Relaxed point defects in SrLi2I4 (Cmmm)

Each is one defect in a periodic cell, named by the atoms that it adds and removes. Nearby atoms may have rearranged, and its site needn't be the most stable one. Unless it was free, the lattice is the bulk crystal's, which may come from another functional.

Sr in place of one Li atom (I64Li31Sr17, charge +1), relaxed in r2SCAN+rVV10:
112
Lattice="-17.347 0 0 -8.6735 -12.3816 8.9585 -8.6735 12.3816 8.9585" pbc="T T T"
Sr -8.685 -0.004 0.005
Li -6.517 -3.092 2.24
I -15.095 -0.142 2.241
I -6.377 0.003 2.241
I -2.332 0.007 2.241
I -11 0.06 2.241
Sr -15.181 3.094 2.241
Li -6.509 3.095 2.24
Li -2.426 3.064 2.241
Sr -13.003 -6.184 4.482
Sr -4.35 -6.185 4.475
I -17.357 -3.273 4.481
I -8.679 -3.223 4.478
I -13.016 -2.97 4.474
I -4.341 -2.967 4.48
Sr -17.427 -0.081 4.525
Sr -8.685 -0.006 4.478
I -4.362 2.967 4.489
I -8.651 3.223 4.488
I -12.92 3.013 4.572
I -17.433 3.176 4.58
I -19.341 -6.187 6.674
I -15.308 -6.199 6.724
I -10.7 -6.201 6.719
I -6.634 -6.205 6.742
Li -19.517 -3.095 6.72
Li -15.161 -3.12 6.735
Li -10.843 -3.097 6.72
Li -6.526 -3.071 6.705
I -23.725 0.007 6.716
I -15.051 0.016 6.698
I -10.987 0.007 6.722
Li -23.853 3.094 6.743
I -19.373 6.181 6.723
I -15.308 6.175 6.697
I -6.634 6.184 6.717
Li -23.833 9.258 6.705
Li -19.517 9.285 6.72
Li -10.843 9.286 6.72
I -19.691 -0.002 6.764
Li -19.618 3.087 6.83
Li -10.744 3.102 6.83
I -10.667 6.194 6.765
Li -15.188 3.097 6.938
I -21.599 -9.368 8.863
I -8.761 -9.206 8.861
Sr -21.607 -6.109 8.916
Sr -8.754 12.299 8.914
I -13.035 -9.414 8.952
I -17.33 -9.159 8.955
Sr -13.001 -6.187 8.963
I -26.018 -3.223 8.966
I -17.344 -3.225 8.958
I -13.007 -2.971 8.961
I -21.676 -2.918 8.958
Sr -17.336 -0.006 8.965
Sr -8.683 -0.008 8.958
I -21.693 2.971 8.967
I -13.011 2.969 8.969
I -26.014 3.219 8.965
I -17.354 3.222 8.973
Sr -21.677 6.198 8.961
Sr -13.024 6.196 8.965
I -8.683 9.108 8.958
I -17.352 9.161 8.961
I -21.689 9.412 8.966
I -13.014 9.415 8.959
Li -19.271 -9.256 11.208
I -28.033 -6.256 11.2
I -19.354 -6.194 11.2
I -15.309 -6.194 11.2
I -23.94 -6.052 11.2
Li -15.17 -3.099 11.199
Li -10.842 -3.078 11.199
Li -19.486 -3.046 11.199
Li -23.826 -2.914 11.199
I -23.717 0.031 11.202
I -19.65 0.019 11.198
I -15.031 0.001 11.2
I -10.985 0.008 11.199
Li -28.182 3.092 11.199
Li -23.854 3.095 11.2
Li -19.528 3.098 11.203
Li -15.181 3.095 11.201
I -28.059 6.172 11.199
I -23.992 6.156 11.201
I -19.375 6.184 11.201
I -15.328 6.19 11.199
Li -23.881 9.103 11.2
Li -10.874 9.236 11.199
Li -19.518 9.268 11.2
Sr -30.347 -6.187 13.436
I -26.019 -3.222 13.433
I -17.344 -3.225 13.439
I -30.354 -2.971 13.437
I -21.676 -2.918 13.439
Sr -26.032 -0.007 13.443
Sr -17.336 -0.005 13.433
I -21.692 2.971 13.432
I -13.012 2.969 13.428
I -26.016 3.22 13.435
I -17.351 3.222 13.427
Sr -21.607 -6.109 13.483
Li -15.18 3.093 15.468
I -19.691 -0.002 15.633
Li -28.091 3.103 15.57
Li -19.616 3.087 15.569
Li -23.873 -3.067 15.693
I -32.398 0.014 15.7
I -28.335 0.007 15.679
I -23.726 0.01 15.684
Li -23.858 3.097 15.66
